Relaxed structures: I4/mmm La2O2Te(103) on P63/mmc BaAgP(0001)

3 cells of La2O2Te(103) on 6 of BaAgP(0001), with [3-1-1] along [1-210]; the film is strained by −1.1% and −4.8% in the plane and +2.3% along its normal. The learned potential PET-MAD placed the film on the substrate, for up to three pairs of terminations. DFT then relaxed up to 6 Å on each side of the interface, with the rest of the substrate held and the rest of the film rigid, and the same atoms of each slab alone.

The interface (30 Ag, 30 Ba, 42 La, 42 O, 30 P and 21 Te atoms), relaxed in r2SCAN+rVV10:
195
Lattice="4.4837 7.7661 0 -8.9675 7.7661 0 0 0 57.6" pbc="T T F"
Ba -0.002 0.079 6.892
Ba -4.486 7.845 6.892
Ba -0.002 7.845 6.892
Ag -4.486 5.013 8.535
Ag -0.002 5.013 8.535
Ag -4.486 12.779 8.535
P -6.726 6.474 8.585
P -2.243 6.474 8.585
P 2.241 6.474 8.585
Ag -6.725 9.187 8.793
Ag -2.241 9.187 8.793
Ag 2.243 9.187 8.793
P -0.001 2.54 8.934
P -4.484 10.307 8.934
P -0.001 10.307 8.934
Ba -2.244 3.928 10.926
Ba 2.24 3.928 10.926
Ba -2.244 11.694 10.926
Ba -4.487 7.725 10.954
Ba -0.003 7.725 10.954
Ba -4.487 15.491 10.954
Ag 0 2.589 13.159
P -4.484 5.177 13.159
P 0 5.177 13.159
Ag -6.726 6.472 13.159
Ag -2.242 6.472 13.159
Ag 2.242 6.472 13.159
P -6.726 9.06 13.159
P -2.242 9.06 13.159
P 2.242 9.06 13.159
Ag -4.484 10.355 13.159
Ag 0 10.355 13.159
P -4.484 12.943 13.159
Ba 0 0 15.376
Ba -2.242 3.883 15.376
Ba 2.242 3.883 15.376
Ba -4.484 7.766 15.376
Ba 0 7.766 15.376
Ba -2.242 11.649 15.376
P 0 2.589 17.592
Ag -4.484 5.177 17.592
Ag 0 5.177 17.592
P -6.726 6.472 17.592
P -2.242 6.472 17.592
P 2.242 6.472 17.592
Ag -6.726 9.06 17.592
Ag -2.242 9.06 17.592
Ag 2.242 9.06 17.592
P -4.484 10.355 17.592
P 0 10.355 17.592
Ag -4.484 12.943 17.592
Ba 0 0 19.808
Ba -2.242 3.883 19.808
Ba 2.242 3.883 19.808
Ba -4.484 7.766 19.808
Ba 0 7.766 19.808
Ba -2.242 11.649 19.808
Ag 0 2.589 22.024
P -4.484 5.177 22.024
P 0 5.177 22.024
Ag -6.726 6.472 22.024
Ag -2.242 6.472 22.024
Ag 2.242 6.472 22.024
P -6.726 9.06 22.024
P -2.242 9.06 22.024
P 2.242 9.06 22.024
Ag -4.484 10.355 22.024
Ag 0 10.355 22.024
P -4.484 12.943 22.024
Ba -2.238 3.847 24.237
Ba 2.223 3.858 24.24
Ba -2.242 11.609 24.247
Ba -0.013 0.028 24.297
Ba -4.465 7.831 24.297
Ba -0.011 7.827 24.29
P -6.733 6.417 26.223
P 2.236 6.416 26.311
Ag -4.44 5.305 26.376
Ag -0.03 5.341 26.412
P -2.249 6.479 26.368
P -0.03 2.57 26.516
P -0.007 10.366 26.512
Ag -4.506 13.03 26.492
Ag 2.2 8.896 26.627
Ag -6.675 8.864 26.691
Ag -2.217 8.959 26.761
P -4.456 10.333 26.951
Ba 2.073 3.849 28.29
Ba -2.239 3.908 28.338
Ba -2.095 11.908 28.343
O -1.25 5.116 30.812
O -7.224 10.496 30.793
O -4.242 7.734 30.933
La -6.326 8.447 31.439
La 0.27 6.9 31.528
Te 0.619 10.267 31.505
La -2.764 9.447 31.552
La -0.315 3.224 31.747
La -3.336 5.819 31.71
Te 3.64 7.682 31.672
La -5.67 12.134 31.682
Te -2.347 12.852 31.727
O 1.145 4.942 32.411
O -1.817 7.479 32.355
O -4.86 10.076 32.365
O 0.573 7.262 33.856
O -2.422 9.812 33.864
O -5.408 12.414 33.937
Te -1.948 4.518 34.641
Te -4.928 7.106 34.646
La 2.096 8.942 34.584
La -0.906 11.523 34.593
La -3.867 14.139 34.601
Te 1.058 1.948 34.656
La -1.505 7.862 34.739
La 1.465 5.3 34.776
La -4.499 10.427 34.756
O 2.976 6.964 35.468
O -0.012 9.539 35.456
O -2.999 12.119 35.466
O 2.439 9.314 36.947
O -0.55 11.903 36.947
O -3.539 14.491 36.947
La -0.529 3.223 37.665
La -3.518 5.812 37.665
Te -0.091 6.572 37.733
La -6.508 8.4 37.665
Te -3.08 9.161 37.733
Te -6.069 11.75 37.733
La 3.334 7.336 37.801
La 0.345 9.925 37.801
La -2.644 12.514 37.801
O 0.366 1.24 38.517
O -2.623 3.829 38.517
O -5.612 6.418 38.517
O -0.167 3.581 40.007
O -3.156 6.17 40.007
O -6.145 8.758 40.007
La 1.349 5.256 40.725
La -1.64 7.845 40.725
La -4.629 10.434 40.725
Te 1.787 8.606 40.792
Te -1.202 11.194 40.792
Te -4.191 13.783 40.792
La 0.729 1.603 40.861
La -2.26 4.192 40.861
La -5.249 6.781 40.861
O -0.745 5.862 41.577
O -3.734 8.451 41.577
O -6.723 11.04 41.577
O 1.712 5.614 43.067
O -1.278 8.203 43.067
O -4.267 10.791 43.067
La 3.227 7.289 43.785
La 0.238 9.878 43.785
La -2.751 12.467 43.785
Te -0.818 2.873 43.852
Te -3.807 5.461 43.852
La -0.382 6.225 43.921
Te -6.797 8.05 43.852
La -3.371 8.814 43.921
La -6.361 11.402 43.921
O 1.134 7.895 44.637
O -1.856 10.484 44.637
O -4.845 13.073 44.637
O 3.569 7.648 46.111
O 0.58 10.237 46.111
O -2.41 12.825 46.111
La 0.588 1.556 46.772
La -2.401 4.145 46.772
La -5.39 6.734 46.772
Te 1.025 4.896 46.918
Te -1.964 7.485 46.918
Te -4.953 10.074 46.918
La 1.454 8.24 46.989
La -1.535 10.829 46.989
La -4.524 13.418 46.989
O -1.496 2.179 47.646
O -4.485 4.767 47.646
O -7.474 7.356 47.646
O 0.905 1.899 49.136
O -2.084 4.488 49.136
O -5.074 7.077 49.136
La -1.208 2.487 49.925
La -4.197 5.076 49.925
La -0.612 6.152 49.913
Te 2.888 6.922 49.936
La -7.186 7.665 49.925
La -3.601 8.741 49.913
Te -0.101 9.51 49.936
La -6.59 11.33 49.913
Te -3.09 12.099 49.936
O 0.289 4.18 50.671
O -2.7 6.769 50.671
O -5.689 9.357 50.671

The strained slab of I4/mmm La2O2Te(103) alone (42 La, 42 O and 21 Te atoms), relaxed in r2SCAN+rVV10:
105
Lattice="4.4837 7.7661 0 -8.9675 7.7661 0 0 0 33.6" pbc="T T F"
O -1.222 5.218 6.872
O -4.21 7.807 6.871
O -7.2 10.396 6.871
La -0.331 3.238 7.633
La -3.32 5.827 7.633
La 0.269 6.903 7.646
Te 3.631 7.649 7.645
La -6.309 8.416 7.632
La -2.719 9.492 7.646
Te 0.642 10.237 7.645
La -5.708 12.081 7.646
Te -2.347 12.826 7.645
O 1.143 4.9 8.423
O -1.846 7.488 8.423
O -4.835 10.077 8.423
O 0.562 7.219 9.928
O -2.427 9.808 9.928
O -5.416 12.397 9.928
La 2.094 8.925 10.597
La -0.896 11.514 10.597
La -3.885 14.103 10.597
Te 1.037 1.915 10.654
Te -1.952 4.503 10.654
Te -4.941 7.092 10.654
La 1.465 5.253 10.793
La -1.524 7.841 10.793
La -4.513 10.43 10.793
O 2.972 6.929 11.479
O -0.017 9.518 11.479
O -3.006 12.107 11.479
O 2.426 9.28 12.957
O -0.563 11.868 12.957
O -3.552 14.457 12.957
La -0.542 3.189 13.675
La -3.531 5.778 13.675
Te -0.104 6.538 13.743
La -6.52 8.366 13.675
Te -3.093 9.127 13.743
Te -6.082 11.716 13.743
La 3.322 7.302 13.811
La 0.332 9.891 13.811
La -2.657 12.479 13.811
O 0.354 1.206 14.527
O -2.635 3.795 14.527
O -5.625 6.383 14.527
O -0.179 3.547 16.017
O -3.168 6.135 16.017
O -6.157 8.724 16.017
La 1.336 5.222 16.735
La -1.653 7.811 16.735
La -4.642 10.399 16.735
Te 1.775 8.571 16.803
Te -1.215 11.16 16.803
Te -4.204 13.749 16.803
La 0.716 1.569 16.871
La -2.273 4.158 16.871
La -5.262 6.747 16.871
O -0.757 5.828 17.587
O -3.746 8.417 17.587
O -6.736 11.005 17.587
O 1.699 5.58 19.077
O -1.29 8.169 19.077
O -4.279 10.757 19.077
La 3.214 7.255 19.795
La 0.225 9.844 19.795
La -2.764 12.433 19.795
Te -0.831 2.838 19.863
Te -3.82 5.427 19.863
La -0.395 6.191 19.931
Te -6.809 8.016 19.863
La -3.384 8.78 19.931
La -6.373 11.368 19.931
O 1.121 7.861 20.647
O -1.868 10.45 20.647
O -4.857 13.038 20.647
O 3.556 7.614 22.12
O 0.567 10.202 22.12
O -2.422 12.791 22.12
La 0.575 1.522 22.782
La -2.414 4.111 22.782
La -5.403 6.699 22.782
Te 1.012 4.862 22.928
Te -1.977 7.451 22.928
Te -4.966 10.039 22.928
La 1.442 8.206 22.999
La -1.548 10.795 22.999
La -4.537 13.383 22.999
O -1.508 2.144 23.656
O -4.497 4.733 23.656
O -7.487 7.322 23.656
O 0.892 1.865 25.146
O -2.097 4.454 25.146
O -5.086 7.043 25.146
La -1.221 2.453 25.934
La -4.21 5.042 25.934
La -0.625 6.118 25.923
Te 2.875 6.887 25.947
La -7.199 7.631 25.934
La -3.614 8.707 25.923
Te -0.114 9.476 25.947
La -6.603 11.296 25.923
Te -3.103 12.065 25.947
O 0.276 4.146 26.681
O -2.713 6.734 26.681
O -5.702 9.323 26.681
